Relaxed structures: In0.5625Ga0.4375As0.125P0.875/In0.125Ga0.875As on GaAs(001)

Each layer is strained to the substrate's lattice, and an alloy is one quasirandom cell.

A superlattice of the two layers (As27Ga29In19P21), relaxed in r2SCAN:
96
Lattice="7.9917 0 0 0 7.9917 0 0 0 34.5897" pbc="T T T"
Ga 0.049 3.992 0.716
In 0.006 7.974 0.726
In 3.993 7.97 0.726
In 3.967 3.998 0.762
P 6.111 3.995 2.07
P 1.9 3.936 2.199
P 5.994 7.98 2.236
As 2 0.079 2.367
Ga 1.981 2.112 3.697
In 6.014 2.053 3.672
In 6.012 5.927 3.685
In 1.989 5.902 3.765
P 0.105 2.111 5.114
P 3.896 2.123 5.09
P 4.02 5.884 5.237
P 7.974 5.886 5.244
In 0.038 0.035 6.55
In 3.958 0.048 6.576
Ga 0.028 3.965 6.569
Ga 3.972 3.957 6.576
P 6.006 3.893 7.833
P 1.99 3.995 7.939
P 6.018 0.1 8.026
P 1.972 7.982 8.136
Ga 1.939 2.047 9.32
Ga 6.063 2.059 9.296
Ga 1.979 5.936 9.362
In 6.02 5.932 9.35
As 4.009 2.026 10.593
P 7.989 2.117 10.692
P 3.893 5.973 10.711
P 0.111 5.87 10.811
In 0 0.035 12.148
In 3.989 0.007 12.188
Ga 0.039 3.952 12.202
In 3.967 3.993 12.231
P 6.095 4 13.561
P 1.909 3.876 13.673
P 6 7.986 13.678
As 1.982 0.132 13.8
In 5.987 2.039 15.141
In 1.984 5.92 15.135
In 6 5.953 15.15
Ga 1.991 2.096 15.222
P 3.909 2.036 16.632
P 0.075 2.119 16.589
P 0.011 5.891 16.649
P 3.973 5.974 16.671
Ga 3.943 0.002 17.944
In 0.036 0.018 17.982
Ga 0.026 3.998 18.008
Ga 3.964 4.005 17.991
As 5.987 4.068 19.35
As 5.883 7.921 19.393
As 2.093 0.01 19.529
As 2 3.996 19.463
Ga 5.97 5.985 20.849
Ga 2.019 2.017 20.908
In 5.974 2.01 20.891
Ga 2.011 5.983 20.893
As 4.001 5.983 22.307
As 7.977 5.999 22.28
As 0.086 1.997 22.377
As 3.909 2.003 22.41
Ga 0.01 4.016 23.738
Ga 3.984 4.015 23.739
Ga 0.01 7.973 23.741
Ga 3.981 7.968 23.747
As 2.012 4.013 25.143
As 5.977 3.997 25.125
As 5.991 7.99 25.144
As 1.997 7.976 25.163
Ga 2.016 2.01 26.545
Ga 5.971 2.01 26.547
Ga 2.014 5.984 26.548
Ga 5.969 5.982 26.544
As 7.99 2.083 27.905
As 0.006 5.909 27.881
As 3.994 1.984 28.007
As 3.979 6.002 27.982
Ga 0.02 4.013 29.374
Ga 3.981 4.009 29.39
In 0.014 7.977 29.399
Ga 3.98 7.971 29.442
As 6.003 4.084 30.744
As 1.995 3.995 30.827
As 5.921 7.885 30.889
As 2.065 0 30.954
Ga 1.996 2.033 32.301
In 6.006 2.036 32.303
Ga 6.003 5.935 32.321
Ga 1.998 5.956 32.3
As 0.02 5.894 33.75
As 3.99 5.959 33.688
As 3.903 2.009 33.754
As 0.1 2.081 33.814
